Relaxed structures from a DFT study of a single Fe adatom on Fe(100)

They can include metastable forms and reference structures, such as a clean host or a free molecule. Learned potentials proposed many of the starting structures, and made any amorphous part.

A clean slab (Fe96, net moment 274 μB), relaxed in r2SCAN+rVV10 with the first 32 atoms held:
96
Lattice="11.4192 0 0 0 11.4192 0 0 0 22.6" pbc="T T F"
Fe 0 0 2
Fe 2.855 0 2
Fe 5.71 0 2
Fe 8.564 0 2
Fe 0 2.855 2
Fe 2.855 2.855 2
Fe 5.71 2.855 2
Fe 8.564 2.855 2
Fe 0 5.71 2
Fe 2.855 5.71 2
Fe 5.71 5.71 2
Fe 8.564 5.71 2
Fe 0 8.564 2
Fe 2.855 8.564 2
Fe 5.71 8.564 2
Fe 8.564 8.564 2
Fe 1.427 1.427 3.427
Fe 4.282 1.427 3.427
Fe 7.137 1.427 3.427
Fe 9.992 1.427 3.427
Fe 1.427 4.282 3.427
Fe 4.282 4.282 3.427
Fe 7.137 4.282 3.427
Fe 9.992 4.282 3.427
Fe 1.427 7.137 3.427
Fe 4.282 7.137 3.427
Fe 7.137 7.137 3.427
Fe 9.992 7.137 3.427
Fe 1.427 9.992 3.427
Fe 4.282 9.992 3.427
Fe 7.137 9.992 3.427
Fe 9.992 9.992 3.427
Fe 0 0 4.868
Fe 2.855 0 4.868
Fe 5.71 0 4.868
Fe 8.564 0 4.868
Fe 0 2.855 4.868
Fe 2.855 2.855 4.868
Fe 5.71 2.855 4.868
Fe 8.564 2.855 4.868
Fe 0 5.71 4.868
Fe 2.855 5.71 4.868
Fe 5.71 5.71 4.868
Fe 8.564 5.71 4.868
Fe 0 8.564 4.868
Fe 2.855 8.564 4.868
Fe 5.71 8.564 4.868
Fe 8.564 8.564 4.868
Fe 1.427 1.427 6.3
Fe 4.282 1.427 6.3
Fe 7.137 1.427 6.3
Fe 9.992 1.427 6.3
Fe 1.427 4.282 6.3
Fe 4.282 4.282 6.3
Fe 7.137 4.282 6.3
Fe 9.992 4.282 6.3
Fe 1.427 7.137 6.3
Fe 4.282 7.137 6.3
Fe 7.137 7.137 6.3
Fe 9.992 7.137 6.3
Fe 1.427 9.992 6.3
Fe 4.282 9.992 6.3
Fe 7.137 9.992 6.3
Fe 9.992 9.992 6.3
Fe 0 0 7.753
Fe 2.855 0 7.753
Fe 5.71 0 7.753
Fe 8.564 0 7.753
Fe 0 2.855 7.753
Fe 2.855 2.855 7.753
Fe 5.71 2.855 7.753
Fe 8.564 2.855 7.753
Fe 0 5.71 7.753
Fe 2.855 5.71 7.753
Fe 5.71 5.71 7.753
Fe 8.564 5.71 7.753
Fe 0 8.564 7.753
Fe 2.855 8.564 7.753
Fe 5.71 8.564 7.753
Fe 8.564 8.564 7.753
Fe 1.427 1.427 9.108
Fe 4.282 1.427 9.108
Fe 7.137 1.427 9.108
Fe 9.992 1.427 9.108
Fe 1.427 4.282 9.108
Fe 4.282 4.282 9.108
Fe 7.137 4.282 9.108
Fe 9.992 4.282 9.108
Fe 1.427 7.137 9.108
Fe 4.282 7.137 9.108
Fe 7.137 7.137 9.108
Fe 9.992 7.137 9.108
Fe 1.427 9.992 9.108
Fe 4.282 9.992 9.108
Fe 7.137 9.992 9.108
Fe 9.992 9.992 9.108

A clean slab (Fe96, net moment 258.2 μB), relaxed in RPBE with the first 32 atoms held:
96
Lattice="11.4432 0 0 0 11.4432 0 0 0 22.6475" pbc="T T F"
Fe 0 0 2.004
Fe 2.861 0 2.004
Fe 5.722 0 2.004
Fe 8.582 0 2.004
Fe 0 2.861 2.004
Fe 2.861 2.861 2.004
Fe 5.722 2.861 2.004
Fe 8.582 2.861 2.004
Fe 0 5.722 2.004
Fe 2.861 5.722 2.004
Fe 5.722 5.722 2.004
Fe 8.582 5.722 2.004
Fe 0 8.582 2.004
Fe 2.861 8.582 2.004
Fe 5.722 8.582 2.004
Fe 8.582 8.582 2.004
Fe 1.43 1.43 3.435
Fe 4.291 1.43 3.435
Fe 7.152 1.43 3.435
Fe 10.013 1.43 3.435
Fe 1.43 4.291 3.435
Fe 4.291 4.291 3.435
Fe 7.152 4.291 3.435
Fe 10.013 4.291 3.435
Fe 1.43 7.152 3.435
Fe 4.291 7.152 3.435
Fe 7.152 7.152 3.435
Fe 10.013 7.152 3.435
Fe 1.43 10.013 3.435
Fe 4.291 10.013 3.435
Fe 7.152 10.013 3.435
Fe 10.013 10.013 3.435
Fe 0 0 4.917
Fe 2.861 0 4.917
Fe 5.722 0 4.917
Fe 8.582 0 4.917
Fe 0 2.861 4.917
Fe 2.861 2.861 4.917
Fe 5.722 2.861 4.917
Fe 8.582 2.861 4.917
Fe 0 5.722 4.917
Fe 2.861 5.722 4.917
Fe 5.722 5.722 4.917
Fe 8.582 5.722 4.917
Fe 0 8.582 4.917
Fe 2.861 8.582 4.917
Fe 5.722 8.582 4.917
Fe 8.582 8.582 4.917
Fe 1.43 1.43 6.392
Fe 4.291 1.43 6.392
Fe 7.152 1.43 6.392
Fe 10.013 1.43 6.392
Fe 1.43 4.291 6.392
Fe 4.291 4.291 6.392
Fe 7.152 4.291 6.392
Fe 10.013 4.291 6.392
Fe 1.43 7.152 6.392
Fe 4.291 7.152 6.392
Fe 7.152 7.152 6.392
Fe 10.013 7.152 6.392
Fe 1.43 10.013 6.392
Fe 4.291 10.013 6.392
Fe 7.152 10.013 6.392
Fe 10.013 10.013 6.392
Fe 0 0 7.877
Fe 2.861 0 7.877
Fe 5.722 0 7.877
Fe 8.582 0 7.877
Fe 0 2.861 7.877
Fe 2.861 2.861 7.877
Fe 5.722 2.861 7.877
Fe 8.582 2.861 7.877
Fe 0 5.722 7.877
Fe 2.861 5.722 7.877
Fe 5.722 5.722 7.877
Fe 8.582 5.722 7.877
Fe 0 8.582 7.877
Fe 2.861 8.582 7.877
Fe 5.722 8.582 7.877
Fe 8.582 8.582 7.877
Fe 1.43 1.43 9.291
Fe 4.291 1.43 9.291
Fe 7.152 1.43 9.291
Fe 10.013 1.43 9.291
Fe 1.43 4.291 9.291
Fe 4.291 4.291 9.291
Fe 7.152 4.291 9.291
Fe 10.013 4.291 9.291
Fe 1.43 7.152 9.291
Fe 4.291 7.152 9.291
Fe 7.152 7.152 9.291
Fe 10.013 7.152 9.291
Fe 1.43 10.013 9.291
Fe 4.291 10.013 9.291
Fe 7.152 10.013 9.291
Fe 10.013 10.013 9.291
